Relaxed structures from a DFT study of these cases:
- interstitial H in HfN (Fm-3m)
- a neutral Hf vacancy in HfN (Fm-3m)
- H trapped at a vacancy of Hf in HfN (Fm-3m)
- a neutral N vacancy in HfN (Fm-3m)
- H trapped at a vacancy of N in HfN (Fm-3m)
- H migration by the interstitial mechanism in HfN (Fm-3m)

They can include metastable forms, forms that only their symmetry keeps from distorting, and reference structures, such as a clean host or a free molecule. Many lattices were held, and may come from another functional. Learned potentials proposed many of the starting structures, and made any amorphous part.

A supercell (1 H, 64 Hf and 64 N atoms), relaxed in r2SCAN:
129
Lattice="0 9.0231 9.0231 9.0231 0 9.0231 9.0231 9.0231 0" pbc="T T T"
N 2.168 2.168 2.169
N 4.593 4.593 2.178
Hf 4.492 2.274 2.273
Hf 2.274 4.492 2.273
N 6.77 6.77 2.253
N 9.021 9.021 2.254
H 3.379 3.379 3.378
Hf 2.273 2.273 4.492
Hf 4.496 4.496 4.496
N 6.75 4.508 4.508
Hf 9.024 4.513 4.513
N 4.508 6.75 4.508
Hf 6.768 6.768 4.517
N 9.023 6.769 4.51
Hf 11.277 6.763 4.512
Hf 4.513 9.025 4.513
N 6.769 9.023 4.51
Hf 9.021 9.021 4.511
N 11.28 9.038 4.512
Hf 6.763 11.277 4.512
N 9.038 11.28 4.512
N 4.592 2.179 4.593
N 2.179 4.593 4.593
N 4.508 4.508 6.75
N 6.77 2.253 6.77
Hf 6.768 4.517 6.768
N 9.023 4.51 6.769
N 2.253 6.77 6.77
Hf 4.517 6.768 6.768
N 6.769 6.769 6.769
Hf 9.02 6.769 6.769
N 11.28 6.766 6.766
N 4.51 9.023 6.769
Hf 6.769 9.02 6.769
N 9.024 9.024 6.766
Hf 11.277 9.022 6.768
N 13.536 9.021 6.769
N 6.766 11.28 6.766
Hf 9.022 11.277 6.768
N 11.281 11.281 6.75
Hf 13.537 11.274 6.788
N 9.021 13.537 6.769
Hf 11.273 13.538 6.788
N 9.021 2.253 9.021
Hf 4.513 4.513 9.024
N 6.769 4.51 9.023
Hf 9.022 4.511 9.022
N 11.28 4.512 9.038
N 4.51 6.769 9.023
Hf 6.769 6.769 9.02
N 9.024 6.766 9.024
Hf 11.277 6.768 9.022
N 13.537 6.769 9.021
N 2.253 9.021 9.021
Hf 4.511 9.021 9.022
N 6.766 9.024 9.024
Hf 9.022 9.022 9.022
N 11.279 9.022 9.022
Hf 13.537 9.026 9.026
N 15.787 9.025 9.025
N 4.512 11.28 9.038
Hf 6.768 11.277 9.022
N 9.022 11.279 9.022
Hf 11.277 11.277 9.025
N 13.531 11.283 9.029
Hf 15.787 11.279 9.027
N 6.769 13.537 9.021
Hf 9.026 13.537 9.026
N 11.283 13.531 9.029
N 9.025 15.787 9.025
Hf 11.279 15.787 9.027
N 9.039 4.512 11.28
Hf 4.512 6.763 11.277
N 6.766 6.766 11.28
Hf 9.022 6.768 11.277
N 11.28 6.75 11.281
Hf 13.537 6.789 11.273
N 4.512 9.039 11.28
Hf 6.768 9.022 11.277
N 9.022 9.022 11.279
Hf 11.277 9.025 11.277
N 13.531 9.029 11.283
Hf 15.787 9.027 11.279
N 6.75 11.281 11.281
Hf 9.025 11.278 11.277
N 11.285 11.285 11.285
Hf 13.543 11.271 11.271
N 15.785 11.282 11.282
Hf 18.025 11.277 11.277
Hf 6.789 13.537 11.273
N 9.029 13.531 11.283
Hf 11.271 13.543 11.271
N 13.529 13.529 11.284
Hf 15.786 13.535 11.277
Hf 9.027 15.787 11.279
N 11.282 15.785 11.282
Hf 11.277 18.025 11.277
N 9.021 6.769 13.537
Hf 11.274 6.788 13.537
N 6.769 9.021 13.537
Hf 9.026 9.026 13.537
N 11.282 9.029 13.531
Hf 6.788 11.274 13.537
N 9.029 11.283 13.531
Hf 11.271 11.271 13.543
N 13.529 11.285 13.529
N 11.284 13.529 13.529
Hf 13.543 13.543 13.543
N 15.786 13.531 13.531
Hf 18.028 13.537 13.537
N 13.531 15.786 13.531
Hf 15.788 15.788 13.535
Hf 13.537 18.028 13.537
N 9.025 9.025 15.787
Hf 11.279 9.027 15.787
Hf 9.027 11.279 15.787
N 11.282 11.282 15.785
Hf 13.535 11.277 15.786
Hf 11.277 13.535 15.786
N 13.531 13.531 15.787
Hf 15.788 13.535 15.788
Hf 13.535 15.788 15.788
N 15.789 15.789 15.79
Hf 18.04 15.797 15.797
Hf 15.797 18.04 15.797
Hf 11.277 11.277 18.025
Hf 13.537 13.537 18.028
Hf 15.797 15.797 18.04
Hf 18.04 18.041 18.04

A supercell (1 H, 63 Hf and 64 N atoms), relaxed in r2SCAN:
128
Lattice="0 9.0231 9.0231 9.0231 0 9.0231 9.0231 9.0231 0" pbc="T T T"
Hf 4.511 4.512 0.002
N 6.769 6.77 2.247
N 2.251 2.252 2.25
N 4.511 4.512 2.253
N 9.024 9.025 2.333
N 4.506 2.255 4.511
Hf 6.771 2.254 4.516
N 2.253 4.507 4.511
Hf 4.51 4.511 4.509
N 6.768 4.517 4.511
Hf 9.021 4.509 4.51
N 4.516 6.769 4.511
Hf 6.781 6.782 4.51
N 9.024 6.773 4.491
Hf 11.264 6.779 4.508
N 6.772 9.025 4.491
N 11.272 9.022 4.491
Hf 6.778 11.264 4.508
N 9.021 11.273 4.491
Hf 11.266 11.267 4.506
Hf 9.023 9.023 4.568
N 6.767 2.253 6.77
Hf 9.023 2.304 6.802
N 4.511 4.512 6.771
Hf 6.768 4.513 6.776
N 9.022 4.52 6.775
Hf 11.278 4.512 6.773
N 2.252 6.768 6.77
Hf 4.513 6.769 6.776
N 6.765 6.766 6.769
Hf 9.02 6.758 6.767
N 11.28 6.768 6.767
Hf 13.536 6.764 6.775
Hf 2.303 9.024 6.802
N 4.519 9.023 6.775
Hf 6.757 9.021 6.767
N 9.021 9.022 6.802
Hf 11.29 9.025 6.768
N 13.525 9.022 6.774
Hf 15.737 9.022 6.798
Hf 4.511 11.279 6.773
N 6.767 11.281 6.767
Hf 9.024 11.291 6.768
N 11.279 11.28 6.765
Hf 13.53 11.281 6.776
Hf 6.763 13.537 6.775
N 9.021 13.525 6.774
Hf 11.28 13.531 6.776
Hf 9.021 15.738 6.798
Hf 6.815 2.208 9.021
Hf 11.233 2.211 9.021
N 9.023 2.32 9.014
N 6.771 4.497 9.024
N 11.274 4.497 9.024
Hf 9.023 4.567 9.029
Hf 2.208 6.816 9.021
N 4.496 6.771 9.024
Hf 6.767 6.768 9.029
N 9.021 6.795 9.033
Hf 11.277 6.767 9.029
N 13.549 6.771 9.024
N 2.319 9.024 9.014
Hf 4.566 9.024 9.029
N 6.795 9.022 9.033
Hf 9.024 9.025 9.037
N 11.251 9.021 9.034
Hf 13.478 9.023 9.024
N 15.725 9.022 9.013
N 4.496 11.275 9.024
Hf 6.766 11.278 9.029
N 9.02 11.252 9.034
Hf 11.276 11.277 9.03
N 13.55 11.275 9.024
Hf 9.021 13.479 9.024
Hf 13.533 13.534 9.027
N 6.771 13.55 9.024
N 11.275 13.55 9.024
N 9.022 15.726 9.013
Hf 9.022 2.206 11.225
Hf 2.205 9.023 11.225
Hf 15.841 9.023 11.223
Hf 9.022 15.842 11.223
Hf 6.77 4.511 11.271
N 9.021 4.487 11.273
Hf 11.273 4.51 11.272
Hf 4.51 6.771 11.271
N 6.767 6.768 11.286
Hf 9.025 6.757 11.3
N 11.28 6.765 11.285
Hf 13.533 6.774 11.273
N 4.486 9.022 11.273
Hf 6.756 9.026 11.3
N 9.022 9.023 11.287
Hf 11.286 9.024 11.297
N 13.557 9.024 11.274
Hf 4.509 11.274 11.272
N 6.764 11.281 11.285
Hf 9.022 11.287 11.297
N 11.278 11.279 11.286
Hf 13.534 11.272 11.272
N 15.794 11.276 11.273
Hf 6.773 13.534 11.273
Hf 11.271 13.535 11.272
N 13.533 13.534 11.277
N 9.023 13.558 11.274
N 11.275 15.795 11.273
Hf 9.024 4.517 13.534
Hf 11.276 6.772 13.539
Hf 4.516 9.025 13.534
Hf 9.019 9.02 13.489
Hf 13.531 9.022 13.533
Hf 11.273 11.274 13.54
N 13.54 11.277 13.533
N 11.276 13.541 13.533
Hf 13.534 13.535 13.532
N 15.793 13.527 13.534
N 13.526 15.793 13.534
Hf 15.791 15.792 13.54
N 9.021 6.779 13.56
N 6.778 9.022 13.56
N 11.268 9.023 13.559
N 9.022 11.269 13.559
N 9.022 9.023 15.849
N 11.274 11.275 15.795
N 13.532 13.533 15.793
N 15.793 15.794 15.793
H 9.021 9.022 16.887
Hf 15.837 15.837 18.043

A supercell (1 H, 63 Hf and 64 N atoms), relaxed in r2SCAN:
128
Lattice="0 9.0231 9.0231 9.0231 0 9.0231 9.0231 9.0231 0" pbc="T T T"
N 2.232 2.249 2.249
N 6.774 6.788 2.249
N 4.51 4.513 2.251
N 9.093 8.956 2.414
N 4.51 2.25 4.513
Hf 0 4.508 4.509
N 2.252 4.512 4.513
Hf 4.508 4.513 4.514
N 6.773 4.51 4.511
N 4.512 6.771 4.51
Hf 6.774 6.774 4.511
N 9.025 6.766 4.499
Hf 11.276 6.767 4.517
Hf 4.515 9.023 4.51
N 6.771 9.021 4.474
N 11.282 9.017 4.5
Hf 6.771 11.271 4.531
N 9.022 11.277 4.471
Hf 11.271 11.272 4.51
Hf 9.024 9.022 4.583
N 6.774 2.249 6.789
N 4.512 4.509 6.771
Hf 6.774 4.511 6.774
N 9.025 4.499 6.766
Hf 11.276 4.516 6.767
Hf 0.001 6.818 6.819
N 2.251 6.769 6.77
Hf 4.508 6.772 6.773
N 6.766 6.766 6.767
Hf 9.024 6.765 6.765
N 11.28 6.768 6.769
Hf 13.531 6.768 6.768
Hf 2.206 9.021 6.819
N 4.494 9.022 6.772
Hf 6.763 9.021 6.767
N 9.021 9.022 6.8
Hf 11.28 9.025 6.766
N 13.546 9.018 6.766
Hf 4.512 11.271 6.774
N 6.77 11.277 6.77
Hf 9.027 11.283 6.769
N 11.28 11.282 6.762
Hf 13.533 11.27 6.775
Hf 6.774 13.532 6.778
Hf 11.276 13.536 6.772
N 9.025 13.554 6.768
N 15.629 8.948 8.948
N 9.093 2.413 8.956
Hf 4.515 4.51 9.024
N 6.771 4.473 9.022
N 11.282 4.5 9.018
Hf 9.024 4.583 9.023
Hf 2.206 6.818 9.021
N 4.494 6.771 9.023
Hf 6.763 6.766 9.022
N 9.021 6.799 9.023
Hf 11.28 6.766 9.026
N 13.546 6.765 9.019
N 2.332 9.025 9.026
Hf 4.57 9.021 9.022
N 6.795 9.028 9.028
Hf 9.025 9.018 9.019
N 11.247 9.023 9.023
Hf 13.463 9.022 9.023
Hf 2.224 11.232 9.017
N 9.017 11.248 9.031
N 4.494 11.271 9.027
Hf 6.758 11.289 9.014
Hf 11.276 11.28 9.017
N 13.57 11.276 9.024
Hf 4.517 13.529 9.022
Hf 9.023 13.475 9.017
N 6.774 13.553 9.027
N 11.274 13.551 9.024
N 9.021 15.713 9.024
Hf 6.813 15.822 9.018
Hf 15.87 11.198 9.056
H 17.002 10.06 10.06
Hf 2.224 9.017 11.232
N 9.017 9.031 11.249
Hf 15.87 9.055 11.199
Hf 18.014 11.195 11.196
Hf 9.029 15.824 11.232
Hf 6.771 4.531 11.272
N 9.022 4.47 11.277
Hf 11.271 4.51 11.273
Hf 4.512 6.773 11.272
N 6.77 6.769 11.278
Hf 9.027 6.769 11.283
N 11.28 6.761 11.282
Hf 13.533 6.774 11.271
N 4.494 9.026 11.272
Hf 6.758 9.013 11.29
Hf 11.276 9.016 11.281
N 13.57 9.023 11.277
Hf 4.515 11.275 11.276
N 6.771 11.272 11.273
Hf 9.03 11.287 11.288
N 11.276 11.275 11.276
Hf 13.518 11.272 11.272
Hf 6.771 13.527 11.274
N 9.021 13.549 11.271
Hf 11.271 13.535 11.271
N 13.533 13.533 11.277
N 11.279 15.79 11.278
N 15.724 11.35 11.351
Hf 6.774 6.777 13.533
Hf 11.276 6.772 13.537
Hf 4.517 9.021 13.53
Hf 9.023 9.016 13.476
Hf 6.771 11.274 13.528
N 9.021 11.271 13.55
Hf 11.271 11.271 13.536
N 13.533 11.276 13.534
Hf 9.025 13.532 13.533
N 11.274 13.532 13.533
Hf 13.531 13.538 13.539
N 15.791 13.536 13.537
N 13.535 15.794 13.533
N 9.025 6.767 13.555
N 6.774 9.027 13.554
N 11.274 9.024 13.552
N 9.021 9.023 15.714
Hf 6.813 9.017 15.822
Hf 9.029 11.232 15.825
N 11.279 11.277 15.791
N 13.535 13.532 15.795
N 15.791 15.79 15.79

A supercell (1 H, 64 Hf and 63 N atoms), relaxed in r2SCAN:
128
Lattice="0 9.0231 9.0231 9.0231 0 9.0231 9.0231 9.0231 0" pbc="T T T"
Hf 0.012 0.012 0.012
Hf 2.254 2.254 0.022
Hf 4.506 4.506 0.005
Hf 6.766 6.766 0
Hf 2.254 0.022 2.254
Hf 0.02 2.254 2.254
H 2.238 2.251 2.258
Hf 4.49 2.257 2.258
Hf 2.257 4.489 2.258
N 4.534 4.533 2.254
N 6.767 6.767 2.256
Hf 9.032 6.774 2.259
Hf 6.773 9.033 2.259
N 9.001 9.001 2.257
Hf 4.506 0.005 4.506
Hf 2.257 2.257 4.49
N 4.534 2.254 4.534
Hf 0.004 4.506 4.507
N 2.253 4.533 4.534
Hf 4.499 4.499 4.499
N 6.761 4.508 4.509
Hf 9.023 4.516 4.516
N 4.508 6.761 4.509
Hf 6.768 6.768 4.512
N 9.021 6.771 4.508
Hf 11.276 6.771 4.504
Hf 4.516 9.023 4.516
N 6.771 9.021 4.508
Hf 9.028 9.028 4.507
N 11.278 9.002 4.532
Hf 6.77 11.276 4.504
N 9.002 11.278 4.532
Hf 6.766 -0.001 6.766
N 6.767 2.255 6.767
Hf 9.032 2.259 6.774
N 4.508 4.508 6.762
Hf 6.768 4.511 6.768
N 9.021 4.508 6.771
Hf 11.275 4.504 6.771
Hf -0.001 6.766 6.766
N 2.255 6.767 6.767
Hf 4.511 6.768 6.768
N 6.768 6.768 6.768
Hf 9.025 6.765 6.766
N 11.278 6.767 6.767
Hf 13.531 6.768 6.769
Hf 2.258 9.032 6.774
N 4.507 9.021 6.771
Hf 6.765 9.025 6.766
N 9.026 9.026 6.762
Hf 11.281 9.03 6.763
N 13.536 9.026 6.763
Hf 4.503 11.276 6.771
N 6.767 11.278 6.767
Hf 9.03 11.281 6.764
N 11.276 11.276 6.768
Hf 13.524 11.275 6.761
Hf 6.768 13.532 6.769
N 9.026 13.536 6.763
Hf 11.275 13.524 6.76
Hf 6.773 2.259 9.033
N 9 2.257 9.001
Hf 4.516 4.516 9.023
N 6.771 4.508 9.021
Hf 9.028 4.506 9.028
N 11.278 4.532 9.003
Hf 2.258 6.774 9.033
N 4.508 6.771 9.021
Hf 6.765 6.765 9.025
N 9.026 6.762 9.027
Hf 11.281 6.763 9.031
N 13.536 6.763 9.026
N 2.256 9 9.001
Hf 4.506 9.028 9.028
N 6.762 9.026 9.026
Hf 9.02 9.021 9.021
N 11.279 9.018 9.018
Hf 13.534 9.018 9.019
N 15.796 9.026 9.026
N 4.532 11.278 9.002
Hf 6.763 11.281 9.03
N 9.018 11.28 9.018
N 13.543 11.278 9.014
N 6.763 13.536 9.026
Hf 9.018 13.534 9.019
N 11.278 13.543 9.014
N 9.025 15.796 9.026
Hf 11.28 11.28 9.05
N 9.002 4.531 11.279
N 6.767 6.767 11.279
Hf 9.03 6.763 11.281
N 11.276 6.767 11.276
Hf 13.524 6.76 11.276
N 4.532 9.002 11.279
Hf 6.763 9.03 11.281
N 9.018 9.018 11.28
Hf 11.28 9.049 11.28
N 13.543 9.013 11.279
N 6.767 11.276 11.276
Hf 9.049 11.28 11.28
N 11.278 11.278 11.279
Hf 13.507 11.277 11.278
N 15.789 11.281 11.282
Hf 6.76 13.524 11.276
N 9.013 13.543 11.279
Hf 11.277 13.507 11.278
N 13.539 13.539 11.277
Hf 15.794 13.527 11.277
N 11.281 15.789 11.281
Hf 13.527 15.794 11.276
Hf 6.768 6.768 13.533
N 9.026 6.763 13.536
Hf 11.275 6.76 13.525
N 6.763 9.026 13.536
Hf 9.018 9.018 13.535
N 11.278 9.014 13.544
Hf 6.76 11.275 13.525
N 9.013 11.278 13.544
Hf 11.277 11.277 13.508
N 13.539 11.277 13.54
N 11.277 13.539 13.54
Hf 13.536 13.536 13.537
N 15.795 13.531 13.531
N 13.531 15.795 13.532
N 9.025 9.025 15.796
N 11.281 11.281 15.79
N 13.531 13.531 15.796
N 15.788 15.789 15.79
